Relaxed crystal structures

NaZnN (P4/nmm), relaxed in r2SCAN:
{"group": "P4/nmm", "origin": 2, "cell": {"a": 3.613, "c": 5.77}, "sites": [["Zn", "2a", 0.75, 0.25, 0], ["N", "2c", 0.25, 0.25, 0.197], ["Na", "2c", 0.25, 0.25, 0.6208]]}

NaBaN (P4/nmm), relaxed in r2SCAN:
{"group": "P4/nmm", "origin": 2, "cell": {"a": 4.077, "c": 6.89}, "sites": [["Na", "2a", 0.75, 0.25, 0], ["N", "2c", 0.25, 0.25, 0.244], ["Ba", "2c", 0.25, 0.25, 0.6456]]}

NaBaN (P4/mmm), relaxed in r2SCAN:
{"group": "P4/mmm", "cell": {"a": 3.952, "c": 4.928}, "sites": [["N", "1a", 0, 0, 0], ["Na", "1b", 0, 0, 0.5], ["Ba", "1c", 0.5, 0.5, 0]]}

NaCaN (P4/mmm), relaxed in r2SCAN:
{"group": "P4/mmm", "cell": {"a": 3.487, "c": 4.833}, "sites": [["N", "1a", 0, 0, 0], ["Na", "1b", 0, 0, 0.5], ["Ca", "1c", 0.5, 0.5, 0]]}

NaZnAs (P-6m2), relaxed in r2SCAN:
{"group": "P-6m2", "cell": {"a": 4.133, "c": 4.574}, "sites": [["Na", "1a", 0, 0, 0], ["Zn", "1d", "1/3", "2/3", 0.5], ["As", "1f", "2/3", "1/3", 0.5]]}

CsNa2Sb (Fm-3m), relaxed in r2SCAN:
{"group": "Fm-3m", "cell": {"a": 8.065}, "sites": [["Sb", "4a", 0, 0, 0], ["Cs", "4b", 0.5, 0.5, 0.5], ["Na", "8c", 0.25, 0.25, 0.25]]}

Cs2NaSb (P63/mmc), relaxed in BEEF-vdW:
{"group": "P6_3/mmc", "cell": {"a": 5.867, "c": 13.266}, "sites": [["Sb", "2c", "1/3", "2/3", 0.25], ["Na", "2b", 0, 0, 0.25], ["Cs", "4f", "1/3", "2/3", 0.5923]]}

Cs2NaSb (P63/mmc), relaxed in r2SCANh:
{"group": "P6_3/mmc", "cell": {"a": 5.799, "c": 12.579}, "sites": [["Sb", "2c", "1/3", "2/3", 0.25], ["Na", "2b", 0, 0, 0.25], ["Cs", "4f", "1/3", "2/3", 0.5877]]}

K2NaSb (P63/mmc), relaxed in BEEF-vdW:
{"group": "P6_3/mmc", "cell": {"a": 5.706, "c": 11.228}, "sites": [["Sb", "2c", "1/3", "2/3", 0.25], ["Na", "2b", 0, 0, 0.25], ["K", "4f", "1/3", "2/3", 0.5856]]}

CsKNaSb (F-43m), relaxed in r2SCAN:
{"group": "F-43m", "cell": {"a": 8.348}, "sites": [["Sb", "4a", 0, 0, 0], ["Cs", "4b", 0.5, 0.5, 0.5], ["Na", "4c", 0.25, 0.25, 0.25], ["K", "4d", 0.75, 0.75, 0.75]]}

Cs2NaSb (F-43m), relaxed in r2SCAN:
{"group": "F-43m", "cell": {"a": 8.698}, "sites": [["Sb", "4a", 0, 0, 0], ["Cs", "4b", 0.5, 0.5, 0.5], ["Na", "4c", 0.25, 0.25, 0.25], ["Cs", "4d", 0.75, 0.75, 0.75]]}

CsKNaSb (R3m), relaxed in BEEF-vdW:
{"group": "R3m", "cell": {"a": 5.706, "c": 18.381}, "sites": [["K", "3a", 0, 0, 0], ["Cs", "3a", 0, 0, 0.2158], ["Na", "3a", 0, 0, 0.4351], ["Sb", "3a", 0, 0, 0.7569]]}

CsKNaSb (R3m), relaxed in r2SCANh:
{"group": "R3m", "cell": {"a": 5.646, "c": 16.891}, "sites": [["K", "3a", 0, 0, 0], ["Cs", "3a", 0, 0, 0.2283], ["Na", "3a", 0, 0, 0.4488], ["Sb", "3a", 0, 0, 0.7603]]}
